Relaxed surfaces of UMg4ON4 (I4/m)

Miller indices refer to the conventional cell with roughly a = 6.8 Å, c = 4.8 Å. A slab's termination, or an adsorbate's site, needn't be the most stable one. Unless it was free, the lattice is the bulk crystal's, which may come from another functional.

A (001) slab (20 Mg, 20 N, 5 O and 5 U atoms), relaxed in r2SCAN:
50
Lattice="6.9255 0 0 0 6.9255 0 0 0 24.7134" pbc="T T F"
U 0 0 7.584
N 4.949 0.67 7.731
N 0.67 1.977 7.731
N 6.255 4.949 7.731
N 1.977 6.255 7.731
Mg 2.817 1.357 7.835
Mg 5.569 2.817 7.835
O 3.463 3.463 7.764
Mg 1.357 4.109 7.835
Mg 4.109 5.569 7.835
O 0 0 9.977
Mg 4.819 0.66 10.033
Mg 0.66 2.106 10.033
Mg 6.265 4.819 10.033
Mg 2.106 6.265 10.033
N 2.803 1.461 10.056
N 5.465 2.803 10.056
U 3.463 3.463 10.056
N 1.461 4.123 10.056
N 4.123 5.465 10.056
U 0 0 12.357
N 4.943 0.67 12.357
Mg 2.799 1.316 12.357
N 0.67 1.982 12.357
Mg 5.609 2.799 12.357
O 3.463 3.463 12.357
Mg 1.316 4.126 12.357
N 6.255 4.943 12.357
Mg 4.126 5.609 12.357
N 1.982 6.255 12.357
O 0 0 14.736
Mg 4.819 0.66 14.681
N 2.803 1.461 14.658
Mg 0.66 2.106 14.681
N 5.465 2.803 14.658
U 3.463 3.463 14.657
N 1.461 4.123 14.658
Mg 6.265 4.819 14.681
N 4.123 5.465 14.658
Mg 2.106 6.265 14.681
Mg 2.817 1.357 16.879
Mg 5.569 2.817 16.879
O 3.463 3.463 16.95
Mg 1.357 4.109 16.879
Mg 4.109 5.569 16.879
N 4.949 0.67 16.982
N 0.67 1.977 16.982
N 6.255 4.949 16.982
N 1.977 6.255 16.982
U 0 0 17.129

A (310) slab (20 Mg, 20 N, 5 O and 5 U atoms), relaxed in r2SCAN:
50
Lattice="4.6467 0 0 2.3233 10.9501 0 0 0 24.3578" pbc="T T F"
N 4.647 0.238 7.693
U 4.647 2.185 7.742
N 4.647 4.124 7.739
Mg 2.323 8.585 7.733
O 2.323 2.146 7.805
N 2.323 6.552 7.752
Mg 4.647 6.583 7.773
Mg 2.323 4.544 7.898
N 4.647 8.825 7.921
Mg 4.647 10.92 7.896
N 4.647 2.188 9.862
Mg 4.647 4.408 9.946
Mg 2.323 6.505 9.89
Mg 2.323 2.153 10.035
N 4.647 6.637 9.994
U 4.647 8.742 9.989
O 2.323 8.826 9.996
N 4.647 10.89 10.006
Mg 4.647 0.06 10.077
N 2.323 4.347 10.069
Mg 2.323 0.047 12.142
Mg 4.647 2.156 12.148
N 4.647 8.75 12.08
N 2.323 2.291 12.192
U 2.323 4.38 12.179
O 4.647 4.38 12.179
N 2.323 6.469 12.166
Mg 4.647 6.604 12.21
Mg 2.323 8.713 12.216
N 4.647 0.01 12.278
N 2.323 4.413 14.289
Mg 2.323 6.608 14.323
Mg 4.647 8.7 14.281
U 4.647 0.018 14.368
N 4.647 2.123 14.364
Mg 4.647 4.352 14.412
N 2.323 8.82 14.352
O 4.647 10.885 14.362
Mg 2.323 2.256 14.468
N 4.647 6.572 14.496
N 2.323 10.886 16.437
Mg 2.323 4.217 16.46
Mg 2.323 8.79 16.462
Mg 2.323 0.175 16.624
N 2.323 2.208 16.606
Mg 4.647 2.177 16.585
N 4.647 4.636 16.619
O 2.323 6.614 16.553
U 4.647 6.575 16.616
N 4.647 8.522 16.665

A (110) slab (12 Mg, 12 N, 3 O and 3 U atoms), relaxed in r2SCAN:
30
Lattice="4.6467 0 0 2.3233 4.8971 0 0 0 29.1771" pbc="T T F"
Mg 4.647 1.259 7.819
N 2.323 1.054 7.854
Mg 2.323 2.89 8.808
N 4.647 3.013 8.795
O 2.323 4.869 9.51
U 2.323 0.005 9.618
N 2.323 1.892 10.658
Mg 4.647 2.017 10.777
N 4.647 3.983 11.55
Mg 2.323 3.852 11.689
Mg 2.323 1.019 12.582
N 4.647 0.933 12.692
Mg 4.647 2.92 13.549
N 2.323 3.022 13.665
U 0 0 14.589
O 2.323 0 14.589
N 4.647 1.875 15.512
Mg 2.323 1.977 15.628
N 2.323 3.964 16.485
Mg 4.647 3.878 16.595
Mg 4.647 1.045 17.488
N 2.323 0.914 17.627
Mg 2.323 2.88 18.4
N 4.647 3.005 18.519
U 4.647 4.892 19.559
O 4.647 0.028 19.667
N 2.323 1.884 20.382
Mg 4.647 2.007 20.369
N 4.647 3.843 21.323
Mg 2.323 3.638 21.358

A (321) slab (48 Mg, 48 N, 12 O and 12 U atoms), relaxed in r2SCAN:
120
Lattice="10.8405 0 0 0.4408 11.5817 0 0 0 26.0706" pbc="T T F"
O 1.014 9.704 7.885
N 6.69 1.302 8.144
Mg 3.919 5.635 8.145
Mg 9.377 5.693 8.143
N 1.325 1.187 8.19
U 10.738 0.015 8.511
Mg 10.302 8.672 8.498
U 5.36 0.118 8.557
Mg 4.735 8.556 8.61
N 2.493 4.319 8.674
N 7.943 4.387 8.659
N 8.692 7.452 8.747
N 3.209 7.358 8.797
Mg 0.836 3.071 9.01
Mg 6.295 3.181 9
N 4.303 10.521 8.994
N 9.528 10.565 9.146
Mg 6.972 6.217 9.338
Mg 1.527 6.164 9.38
Mg 2.18 9.173 9.472
O 4.372 1.764 9.615
O 9.832 1.852 9.609
N 5.167 4.936 9.667
N 10.59 4.956 9.687
Mg 7.849 9.193 9.702
Mg 2.536 0.692 9.997
Mg 8.039 0.712 10.033
N 6.014 8.06 10.17
U 3.433 3.751 10.347
U 8.872 3.778 10.346
N 0.559 8 10.282
N 6.714 11.13 10.401
N 1.27 11.13 10.482
Mg 4.188 6.939 10.718
Mg 9.636 6.941 10.711
N 1.706 2.665 10.936
N 7.132 2.671 10.904
Mg 4.925 10.008 11.064
Mg 10.367 10.027 11.085
O 2.451 5.68 11.328
O 7.867 5.71 11.302
Mg 10.791 1.416 11.441
Mg 5.356 1.455 11.473
N 3.142 8.745 11.623
N 8.538 8.743 11.67
Mg 6.1 4.49 11.837
Mg 0.672 4.489 11.855
N 3.582 0.229 12.05
N 8.99 0.258 12.073
U 1.453 7.628 12.145
U 6.864 7.618 12.144
N 4.287 3.391 12.2
N 9.7 3.408 12.217
Mg 2.239 10.688 12.374
Mg 7.641 10.728 12.425
N 5.194 6.477 12.607
N 10.59 6.482 12.653
Mg 2.483 2.16 12.838
Mg 7.903 2.167 12.83
O 5.874 9.517 13.011
O 0.428 9.505 13.059
Mg 3.378 5.28 13.232
Mg 8.799 5.273 13.241
N 6.111 0.959 13.418
N 0.667 0.963 13.464
Mg 9.501 8.294 13.646
Mg 4.063 8.334 13.696
N 1.574 4.049 13.871
N 7.002 4.033 13.854
U 4.849 11.394 13.925
U 10.279 11.404 13.927
N 2.279 7.212 14.02
N 7.712 7.182 13.998
Mg 5.189 2.951 14.216
Mg 10.602 2.951 14.233
N 3.16 10.277 14.448
N 8.605 10.28 14.4
Mg 0.505 5.986 14.598
Mg 5.91 6.025 14.63
O 3.41 1.76 14.743
O 8.835 1.73 14.769
Mg 1.377 9.014 15.006
Mg 6.775 8.995 14.985
N 4.155 4.775 15.135
N 9.57 4.77 15.167
Mg 1.673 0.502 15.353
Mg 7.066 0.499 15.36
N 5.032 7.893 15.588
U 2.428 3.689 15.724
U 7.829 3.663 15.725
N 10.428 7.892 15.669
N 5.743 11.023 15.789
N 11.129 10.962 15.901
Mg 8.662 6.728 16.038
Mg 3.325 6.749 16.074
N 0.694 2.505 16.404
N 6.112 2.484 16.384
Mg 9.293 9.829 16.368
O 6.87 5.589 16.462
O 1.489 5.676 16.456
Mg 4.122 9.85 16.599
Mg 9.729 1.223 16.732
Mg 4.335 1.276 16.691
N 7.614 8.457 16.924
Mg 10.406 4.26 17.07
Mg 5.025 4.369 17.06
N 1.999 8.501 17.076
N 2.653 0.082 17.274
N 8.45 11.57 17.323
N 3.368 3.122 17.397
N 8.758 3.054 17.412
U 0.502 7.323 17.513
Mg 1.567 10.466 17.461
U 5.963 7.425 17.56
Mg 6.841 10.35 17.572
Mg 7.325 1.748 17.928
Mg 1.942 1.805 17.925
N 10.012 6.139 17.927
N 4.536 6.253 17.881
O 5.288 9.318 18.186
